Relaxed structures from a DFT study of H2O adsorbed on Al/Sc-terminated Al3Sc(111)

They can include metastable forms and reference structures, such as a clean host or a free molecule. Learned potentials proposed many of the starting structures, and made any amorphous part.

A slab (Al48H2OSc16), relaxed in rev-vdW-DF2 with the first 32 atoms held:
67
Lattice="11.5808 0 0 -5.7904 10.0292 0 0 0 22.5" pbc="T T F"
Sc 0 0 6
Al 2.895 0 6
Sc 5.79 0 6
Al 8.686 0 6
Al -1.448 2.507 6
Al 1.448 2.507 6
Al 4.343 2.507 6
Al 7.238 2.507 6
Sc -2.895 5.015 6
Al 0 5.015 6
Sc 2.895 5.015 6
Al 5.79 5.015 6
Al -4.343 7.522 6
Al -1.448 7.522 6
Al 1.448 7.522 6
Al 4.343 7.522 6
Al 1.448 0.836 8.364
Al 4.343 0.836 8.364
Al 7.238 0.836 8.364
Al 10.133 0.836 8.364
Sc 0 3.343 8.364
Al 2.895 3.343 8.364
Sc 5.79 3.343 8.364
Al 8.686 3.343 8.364
Al -1.448 5.85 8.364
Al 1.448 5.85 8.364
Al 4.343 5.85 8.364
Al 7.238 5.85 8.364
Sc -2.895 8.358 8.364
Al 0 8.358 8.364
Sc 2.895 8.358 8.364
Al 5.79 8.358 8.364
Sc 2.891 1.669 10.713
Sc 8.679 1.675 10.713
Sc -0.004 6.689 10.714
Sc 5.79 6.691 10.713
Al -0.005 1.711 10.771
Al 5.786 1.711 10.772
Al -1.427 4.164 10.763
Al 1.429 4.168 10.795
Al 4.348 4.175 10.787
Al 7.202 4.163 10.771
Al -2.898 6.723 10.766
Al 2.895 6.708 10.795
Al -4.322 9.181 10.76
Al -1.481 9.178 10.766
Al 1.47 9.184 10.764
Al 4.306 9.179 10.771
Sc 0 0 13.052
Sc 5.787 0.002 13.054
Sc 8.682 5.016 13.054
Al -1.437 2.518 13.243
Al 1.419 2.493 13.223
Al 4.374 2.506 13.203
Al -0.041 4.979 13.189
Sc 2.892 5.017 13.217
Al 5.808 4.987 13.201
Al -4.324 7.544 13.241
Al 1.458 7.575 13.191
Al 4.34 7.555 13.225
Al -2.904 10.002 13.241
Al 2.891 10.015 13.243
Al 7.223 2.515 13.258
Al -1.462 7.53 13.259
O 2.827 5.05 15.513
H 2.032 4.567 15.812
H 2.716 5.973 15.813

A slab (Al48H2OSc16), relaxed in rev-vdW-DF2 with the first 32 atoms held:
67
Lattice="11.5808 0 0 -5.7904 10.0292 0 0 0 22.5" pbc="T T F"
Sc 0 0 6
Al 2.895 0 6
Sc 5.79 0 6
Al 8.686 0 6
Al -1.448 2.507 6
Al 1.448 2.507 6
Al 4.343 2.507 6
Al 7.238 2.507 6
Sc -2.895 5.015 6
Al 0 5.015 6
Sc 2.895 5.015 6
Al 5.79 5.015 6
Al -4.343 7.522 6
Al -1.448 7.522 6
Al 1.448 7.522 6
Al 4.343 7.522 6
Al 1.448 0.836 8.364
Al 4.343 0.836 8.364
Al 7.238 0.836 8.364
Al 10.133 0.836 8.364
Sc 0 3.343 8.364
Al 2.895 3.343 8.364
Sc 5.79 3.343 8.364
Al 8.686 3.343 8.364
Al -1.448 5.85 8.364
Al 1.448 5.85 8.364
Al 4.343 5.85 8.364
Al 7.238 5.85 8.364
Sc -2.895 8.358 8.364
Al 0 8.358 8.364
Sc 2.895 8.358 8.364
Al 5.79 8.358 8.364
Sc 2.889 1.675 10.713
Sc 8.681 1.67 10.713
Sc 0 6.691 10.713
Sc 5.786 6.689 10.714
Al -0.005 1.711 10.771
Al 5.785 1.711 10.771
Al -1.442 4.176 10.787
Al 1.411 4.163 10.772
Al 4.363 4.164 10.763
Al 7.219 4.168 10.795
Al -2.895 6.707 10.795
Al 2.892 6.723 10.766
Al -4.32 9.184 10.763
Al -1.485 9.178 10.771
Al 1.469 9.181 10.76
Al 4.31 9.178 10.766
Sc 5.79 0 13.052
Sc 11.577 0.002 13.054
Sc 2.891 5.016 13.055
Al -1.415 2.506 13.202
Al 4.353 2.518 13.243
Al 7.208 2.493 13.224
Al 0.017 4.988 13.203
Al 5.75 4.979 13.191
Sc 8.682 5.016 13.218
Al 1.467 7.544 13.241
Al -4.333 7.575 13.189
Al -1.449 7.554 13.224
Al -2.899 10.015 13.243
Al 2.886 10.002 13.241
Al 1.433 2.516 13.258
Al 4.329 7.53 13.259
O 8.619 5.056 15.514
H 7.774 4.666 15.812
H -2.969 5.987 15.811

A slab (Al48H2OSc16), relaxed in rev-vdW-DF2 with the first 32 atoms held:
67
Lattice="11.5808 0 0 -5.7904 10.0292 0 0 0 22.5" pbc="T T F"
Sc 0 0 6
Al 2.895 0 6
Sc 5.79 0 6
Al 8.686 0 6
Al -1.448 2.507 6
Al 1.448 2.507 6
Al 4.343 2.507 6
Al 7.238 2.507 6
Sc -2.895 5.015 6
Al 0 5.015 6
Sc 2.895 5.015 6
Al 5.79 5.015 6
Al -4.343 7.522 6
Al -1.448 7.522 6
Al 1.448 7.522 6
Al 4.343 7.522 6
Al 1.448 0.836 8.364
Al 4.343 0.836 8.364
Al 7.238 0.836 8.364
Al 10.133 0.836 8.364
Sc 0 3.343 8.364
Al 2.895 3.343 8.364
Sc 5.79 3.343 8.364
Al 8.686 3.343 8.364
Al -1.448 5.85 8.364
Al 1.448 5.85 8.364
Al 4.343 5.85 8.364
Al 7.238 5.85 8.364
Sc -2.895 8.358 8.364
Al 0 8.358 8.364
Sc 2.895 8.358 8.364
Al 5.79 8.358 8.364
Sc 8.685 1.674 10.727
Sc -0.003 6.686 10.727
Sc 5.787 6.688 10.723
Al -0.009 1.704 10.755
Sc 2.877 1.682 10.765
Al 5.785 1.706 10.771
Al -1.422 4.165 10.767
Al 1.415 4.171 10.755
Al 4.365 4.166 10.757
Al 7.208 4.164 10.773
Al -2.897 6.72 10.773
Al 2.894 6.729 10.758
Al -4.321 9.181 10.757
Al -1.48 9.181 10.771
Al 1.465 9.183 10.765
Al 4.306 9.173 10.758
Sc 2.904 5.025 13.019
Sc 5.786 10.017 13.02
Sc 5.788 0.002 13.063
Sc -2.886 5.01 13.055
Al -1.407 2.507 13.232
Al 4.384 2.551 13.222
Al 0.021 4.98 13.232
Al 5.796 4.996 13.245
Al -4.324 7.527 13.245
Al 1.472 7.544 13.238
Al -2.913 9.972 13.222
Al 2.889 9.997 13.238
Al 7.232 2.517 13.257
Al -1.459 7.523 13.257
Al 4.326 7.532 13.256
Al 1.431 2.517 13.47
O 1.691 2.372 15.63
H 1.813 1.421 15.841
H 2.547 2.801 15.847
